Relaxed structures: Pm-3m NbIr3(100) on Fm-3m LaSe(100)

5 cells of NbIr3(100) on 4 of LaSe(100), with [02-1] along [011]; the film is strained by −1.0% and −1.0% in the plane and +0.9% along its normal. The learned potential PET-MAD placed the film on the substrate, for up to three pairs of terminations. DFT then relaxed up to 6 Å on each side of the interface, with the rest of the substrate held and the rest of the film rigid, and the same atoms of each slab alone.

The interface (45 Ir, 16 La, 15 Nb and 16 Se atoms), relaxed in r2SCAN+rVV10:
92
Lattice="8.6033 0 0 0 8.6033 0 0 0 34.56" pbc="T T F"
Se 4.301 0.008 6.563
Se 8.602 0.008 6.563
Se 4.301 4.31 6.563
Se 8.602 4.31 6.563
La 2.149 2.159 6.857
La 6.45 2.159 6.857
La 2.149 6.461 6.857
La 6.45 6.461 6.857
La -0.001 0.003 9.714
La 4.301 0.003 9.714
La -0.001 4.304 9.714
La 4.301 4.304 9.714
Se 2.15 2.154 9.758
Se 6.451 2.154 9.758
Se 2.15 6.455 9.758
Se 6.451 6.455 9.758
La 2.15 2.145 12.732
La 6.455 2.148 12.732
La 2.155 6.445 12.732
La 6.456 6.448 12.732
Se 0.002 4.298 12.784
Se 4.304 4.296 12.779
Se 0.003 8.598 12.779
Se 4.304 8.599 12.82
Se 6.475 2.143 15.78
Se 2.146 2.15 15.781
Se 2.15 6.437 15.78
Se 6.455 6.428 15.778
La 0.006 4.295 15.919
La 4.304 4.285 15.907
La 0.003 8.586 15.907
La 4.31 8.596 16.025
Ir 6.085 0.862 18.323
Ir 3.459 1.74 18.329
Ir 0.883 2.559 18.32
Ir 6.902 3.439 18.326
Ir 1.761 5.14 18.323
Ir 7.786 6.022 18.329
Ir 5.206 6.837 18.322
Ir 2.579 7.719 18.328
Ir 4.335 4.29 18.471
Ir 0.031 8.59 18.471
Nb 4.333 8.591 20.08
Nb 7.78 1.751 20.195
Nb 2.569 3.436 20.196
Ir 0.032 4.287 20.221
Nb 6.097 5.144 20.197
Nb 0.885 6.827 20.198
Ir 1.787 0.831 20.255
Ir 5.174 2.533 20.255
Ir 3.491 6.047 20.254
Ir 6.876 7.751 20.254
Ir 6.05 0.844 22.226
Ir 3.477 1.705 22.226
Ir 0.884 2.567 22.206
Ir 6.912 3.436 22.206
Ir 4.332 4.289 22.206
Ir 1.753 5.143 22.206
Ir 7.78 6.012 22.205
Ir 5.189 6.873 22.226
Ir 2.615 7.735 22.225
Ir 0.031 8.591 22.206
Nb 7.775 1.71 24.125
Nb 2.613 3.43 24.125
Nb 6.054 5.151 24.125
Nb 0.892 6.872 24.125
Nb 4.334 8.592 24.125
Ir 1.75 0.847 24.168
Ir 5.191 2.567 24.168
Ir 0.029 4.288 24.168
Ir 3.471 6.009 24.168
Ir 6.912 7.729 24.168
Ir 6.053 0.847 26.139
Ir 3.473 1.706 26.14
Ir 0.891 2.568 26.139
Ir 6.914 3.427 26.14
Ir 4.333 4.289 26.139
Ir 1.752 5.147 26.14
Ir 7.774 6.009 26.139
Ir 5.194 6.868 26.14
Ir 2.612 7.73 26.139
Ir 0.032 8.588 26.14
Ir 1.754 0.846 28.028
Ir 5.195 2.567 28.028
Ir 0.033 4.288 28.028
Ir 3.474 6.008 28.028
Ir 6.916 7.729 28.028
Nb 7.778 1.709 28.062
Nb 2.616 3.43 28.062
Nb 6.057 5.151 28.062
Nb 0.895 6.871 28.062
Nb 4.337 8.592 28.062

The strained slab of Pm-3m NbIr3(100) alone (45 Ir and 15 Nb atoms), relaxed in r2SCAN+rVV10:
60
Lattice="8.6033 0 0 0 8.6033 0 0 0 23.04" pbc="T T F"
Ir 6.057 0.843 6.68
Ir 3.476 1.704 6.68
Ir 0.895 2.564 6.68
Ir 6.918 3.425 6.68
Ir 4.337 4.285 6.68
Ir 1.756 5.145 6.68
Ir 7.778 6.005 6.68
Ir 5.197 6.866 6.68
Ir 2.616 7.726 6.68
Ir 0.035 8.586 6.68
Nb 7.778 1.704 8.439
Nb 2.616 3.425 8.439
Nb 6.057 5.145 8.439
Nb 0.895 6.866 8.439
Nb 4.337 8.587 8.439
Ir 1.756 0.844 8.559
Ir 5.197 2.564 8.559
Ir 0.035 4.285 8.559
Ir 3.476 6.006 8.559
Ir 6.918 7.726 8.559
Ir 6.057 0.844 10.508
Ir 3.476 1.704 10.508
Ir 0.895 2.564 10.508
Ir 6.918 3.424 10.508
Ir 4.337 4.285 10.508
Ir 1.756 5.145 10.508
Ir 7.778 6.005 10.508
Ir 5.197 6.866 10.508
Ir 2.616 7.726 10.508
Ir 0.035 8.586 10.508
Nb 7.779 1.705 12.419
Nb 2.617 3.426 12.419
Nb 6.059 5.147 12.419
Nb 0.897 6.867 12.419
Nb 4.338 8.588 12.419
Ir 1.754 0.842 12.463
Ir 5.196 2.563 12.463
Ir 0.034 4.284 12.463
Ir 3.475 6.004 12.463
Ir 6.916 7.725 12.463
Ir 6.057 0.843 14.434
Ir 3.477 1.702 14.435
Ir 0.895 2.563 14.434
Ir 6.918 3.422 14.435
Ir 4.337 4.284 14.434
Ir 1.756 5.143 14.435
Ir 7.778 6.005 14.434
Ir 5.198 6.864 14.435
Ir 2.616 7.726 14.434
Ir 0.036 8.584 14.435
Ir 1.758 0.842 16.323
Ir 5.199 2.563 16.323
Ir 0.037 4.283 16.323
Ir 3.478 6.004 16.323
Ir 6.92 7.725 16.323
Nb 7.782 1.705 16.356
Nb 2.62 3.426 16.356
Nb 6.061 5.146 16.356
Nb 0.899 6.867 16.356
Nb 4.341 8.588 16.356

The interface (45 Ir, 16 La, 15 Nb and 16 Se atoms), relaxed in r2SCAN+rVV10:
92
Lattice="8.6033 0 0 0 8.6033 0 0 0 35.84" pbc="T T F"
Se 4.301 0.008 7.108
Se 8.602 0.008 7.108
Se 4.301 4.31 7.108
Se 8.602 4.31 7.108
La 2.149 2.159 7.401
La 6.45 2.159 7.401
La 2.149 6.461 7.401
La 6.45 6.461 7.401
La -0.001 0.003 10.258
La 4.301 0.003 10.258
Se 2.15 2.154 10.303
Se 6.451 2.154 10.303
La -0.001 4.304 10.258
La 4.301 4.304 10.258
Se 2.15 6.455 10.303
Se 6.451 6.455 10.303
La 6.47 2.16 13.245
La 6.438 6.457 13.248
La 2.137 2.151 13.331
Se 0.01 4.326 13.29
Se 4.293 4.294 13.308
La 2.17 6.471 13.339
Se 0.007 8.596 13.312
Se 4.291 0.024 13.38
Se 6.571 2.286 16.197
Se 6.373 6.356 16.192
La 4.48 0.032 16.442
La 8.452 0.062 16.39
La 4.269 4.271 16.42
La 0.035 4.425 16.401
Se 2.098 2.164 16.588
Se 2.164 6.609 16.581
Nb 5.894 5.755 18.94
Ir 1.361 1.312 18.966
Nb 7.316 2.25 18.951
Ir 3.255 6.493 18.962
Ir 4.853 3.148 19.108
Nb 2.271 3.885 19.099
Nb 0.616 7.269 19.09
Ir 6.63 8.286 19.087
Nb 4.038 0.568 19.226
Ir 8.337 4.753 19.157
Ir 8.344 0.505 20.956
Ir 5.767 1.371 21.006
Ir 3.148 2.235 20.998
Ir 0.578 3.045 20.986
Ir 6.594 3.947 21.01
Ir 4.028 4.826 20.975
Ir 1.474 5.658 20.974
Ir 7.468 6.531 20.986
Ir 4.881 7.368 20.968
Ir 2.293 8.238 20.959
Nb 4.03 0.493 22.999
Ir 1.448 1.361 22.967
Nb 7.476 2.224 23
Ir 4.887 3.085 22.972
Nb 2.308 3.949 22.991
Ir 8.326 4.804 22.963
Nb 5.742 5.661 23
Ir 3.164 6.527 22.962
Nb 0.58 7.393 22.996
Ir 6.61 8.245 22.963
Ir 8.329 0.502 24.912
Ir 5.747 1.363 24.912
Ir 3.167 2.223 24.912
Ir 0.585 3.084 24.912
Ir 6.608 3.944 24.912
Ir 4.026 4.805 24.912
Ir 1.446 5.665 24.912
Ir 7.467 6.525 24.912
Ir 4.888 7.385 24.912
Ir 2.305 8.246 24.912
Ir 1.446 1.362 26.899
Ir 4.887 3.082 26.899
Ir 8.328 4.803 26.899
Ir 3.166 6.524 26.899
Ir 6.608 8.244 26.899
Nb 4.028 0.503 26.952
Nb 7.469 2.224 26.952
Nb 2.307 3.944 26.952
Nb 5.748 5.665 26.952
Nb 0.586 7.386 26.952
Ir 8.332 0.501 28.745
Ir 5.751 1.362 28.744
Ir 3.17 2.222 28.745
Ir 0.589 3.083 28.744
Ir 6.611 3.942 28.745
Ir 4.03 4.803 28.744
Ir 1.449 5.663 28.745
Ir 7.471 6.524 28.744
Ir 4.89 7.384 28.745
Ir 2.309 8.245 28.744

The strained slab of Pm-3m NbIr3(100) alone (45 Ir and 15 Nb atoms), relaxed in r2SCAN+rVV10:
60
Lattice="8.6033 0 0 0 8.6033 0 0 0 23.04" pbc="T T F"
Nb 4.028 0.516 6.644
Nb 7.469 2.237 6.644
Nb 2.307 3.958 6.644
Nb 5.748 5.678 6.644
Nb 0.586 7.399 6.644
Ir 1.446 1.375 6.731
Ir 4.888 3.095 6.731
Ir 8.329 4.816 6.731
Ir 3.167 6.537 6.731
Ir 6.608 8.257 6.731
Ir 8.329 0.515 8.607
Ir 5.748 1.375 8.607
Ir 3.167 2.236 8.607
Ir 0.586 3.096 8.607
Ir 6.609 3.956 8.607
Ir 4.027 4.817 8.607
Ir 1.446 5.677 8.607
Ir 7.469 6.537 8.607
Ir 4.888 7.398 8.607
Ir 2.307 8.258 8.607
Nb 4.027 0.515 10.596
Ir 1.446 1.376 10.573
Nb 7.469 2.236 10.596
Ir 4.888 3.096 10.573
Nb 2.307 3.957 10.596
Ir 8.329 4.817 10.573
Nb 5.748 5.677 10.596
Ir 3.167 6.538 10.573
Nb 0.586 7.398 10.596
Ir 6.609 8.258 10.573
Ir 8.329 0.515 12.52
Ir 5.747 1.376 12.52
Ir 3.167 2.236 12.52
Ir 0.585 3.097 12.52
Ir 6.609 3.956 12.52
Ir 4.027 4.817 12.52
Ir 1.447 5.677 12.52
Ir 7.468 6.538 12.52
Ir 4.888 7.398 12.52
Ir 2.306 8.259 12.52
Ir 1.446 1.374 14.507
Ir 4.888 3.095 14.507
Ir 8.329 4.816 14.507
Ir 3.167 6.536 14.507
Ir 6.608 8.257 14.507
Nb 4.028 0.515 14.56
Nb 7.47 2.236 14.56
Nb 2.308 3.957 14.56
Nb 5.749 5.678 14.56
Nb 0.587 7.398 14.56
Ir 8.332 0.514 16.353
Ir 5.751 1.375 16.352
Ir 3.17 2.234 16.353
Ir 0.589 3.095 16.352
Ir 6.611 3.955 16.353
Ir 4.03 4.816 16.352
Ir 1.45 5.676 16.353
Ir 7.472 6.537 16.352
Ir 4.891 7.396 16.353
Ir 2.31 8.257 16.352
